Relaxed point defects in BY2Pd6 (Fm-3m)

Each is one defect in a periodic cell, named by the atoms that it adds and removes. Nearby atoms may have rearranged, and its site needn't be the most stable one. Unless it was free, the lattice is the bulk crystal's, which may come from another functional.

One interstitial H atom (BHPd6Y2), relaxed in r2SCAN with the lattice free:
10
Lattice="-4.2594 -0.1493 4.184 0 4.0348 4.0348 -4.2594 0.1492 -4.1841" pbc="T T T"
Pd -4.212 0.089 -2.115
Pd -6.318 0.087 -0.09
Pd -2.107 0.087 -0.09
Pd -4.212 2.112 -0.092
Pd -4.212 0.085 1.934
Y -6.502 2.104 1.927
H -4.212 2.104 1.927
Y -1.923 2.104 1.927
Pd -4.212 2.097 3.946
B -4.212 -0.062 4.094
